Relaxed structures from a DFT study of gaseous ScCl2(OiPr); name: dichloro(isopropoxo)scandium

They can include metastable forms and fragments. An ion may have rearranged or come apart. Learned potentials proposed many of the starting structures.

The neutral form of ScCl2(OiPr) (3 C, 2 Cl, 7 H, 1 O and 1 Sc atoms, singlet), relaxed in ωB97X-D3(BJ):
14
pbc="F F F"
Sc -1.05 0.025 2.444
Cl -2.816 1.284 3.228
Cl -0.015 -1.617 3.688
C 1.593 0.158 -0.505
C 0.102 0.47 -0.542
C -0.666 -0.43 -1.503
O -0.441 0.331 0.76
H 2.044 0.296 -1.5
H 2.11 0.82 0.205
H 1.755 -0.885 -0.189
H -0.042 1.523 -0.844
H -0.541 -1.487 -1.218
H -0.295 -0.304 -2.533
H -1.739 -0.185 -1.49

The cation of ScCl2(OiPr) (3 C, 2 Cl, 7 H, 1 O and 1 Sc atoms, charge +1, doublet), relaxed in ωB97X-D3(BJ):
14
pbc="F F F"
Sc -1.047 0.252 2.399
Cl -3.223 0.028 2.019
Cl 0.197 -1.532 2.886
C 1.679 0.21 -0.415
C 0.11 0.671 -0.517
C -0.757 -0.438 -1.07
O -0.168 1.045 0.743
H 1.939 -0.029 -1.456
H 2.282 1.039 -0.028
H 1.723 -0.674 0.235
H 0.205 1.573 -1.158
H -0.695 -1.342 -0.441
H -0.44 -0.702 -2.089
H -1.805 -0.101 -1.109

The anion of ScCl2(OiPr) (3 C, 2 Cl, 7 H, 1 O and 1 Sc atoms, charge -1, doublet), relaxed in ωB97X-D3(BJ):
14
pbc="F F F"
Sc 0.232 -2.517 1.018
Cl 0.804 -4.12 -0.699
Cl -0.423 -3.199 3.244
C -1.175 1.24 0.217
C 0.246 0.666 0.16
C 0.836 0.782 -1.25
O 0.253 -0.651 0.584
H -1.832 0.676 -0.466
H -1.579 1.14 1.237
H -1.196 2.306 -0.071
H 0.88 1.276 0.842
H 0.225 0.199 -1.959
H 0.873 1.832 -1.591
H 1.856 0.368 -1.266

The neutral form of ScCl(OiPr) (3 C, 1 Cl, 7 H, 1 O and 1 Sc atoms, doublet), relaxed in ωB97X-D3(BJ):
13
pbc="F F F"
Sc 0.547 -0.423 -2.825
Cl 2.573 0.408 -3.572
C 0.609 -0.815 1.036
C -0.574 -0.35 0.193
C -0.972 1.091 0.494
O -0.266 -0.482 -1.179
H 0.877 -1.853 0.787
H 1.487 -0.174 0.846
H 0.371 -0.766 2.11
H -1.439 -1.008 0.401
H -1.817 1.4 -0.14
H -1.27 1.204 1.549
H -0.125 1.769 0.299

The cation of ScCl(OiPr) (3 C, 1 Cl, 7 H, 1 O and 1 Sc atoms, charge +1, singlet), relaxed in ωB97X-D3(BJ):
13
pbc="F F F"
Sc 0.897 -0.26 -2.722
Cl 2.696 1.024 -2.485
C 0.517 -0.905 0.998
C -0.58 -0.404 0.076
C -1.005 1.03 0.34
O -0.1 -0.492 -1.299
H 0.807 -1.938 0.75
H 1.404 -0.254 0.939
H 0.157 -0.898 2.037
H -1.451 -1.077 0.11
H -1.778 1.355 -0.372
H -1.426 1.108 1.353
H -0.14 1.71 0.277

The anion of ScCl(OiPr) (3 C, 1 Cl, 7 H, 1 O and 1 Sc atoms, charge -1, singlet), relaxed in ωB97X-D3(BJ):
13
pbc="F F F"
Sc 0.429 -0.561 -2.879
Cl 2.414 0.414 -3.773
C 0.651 -0.773 1.074
C -0.55 -0.359 0.219
C -0.96 1.09 0.493
O -0.272 -0.539 -1.13
H 0.928 -1.816 0.854
H 1.518 -0.134 0.836
H 0.43 -0.683 2.153
H -1.406 -1.012 0.498
H -1.818 1.364 -0.141
H -1.237 1.239 1.551
H -0.126 1.769 0.246
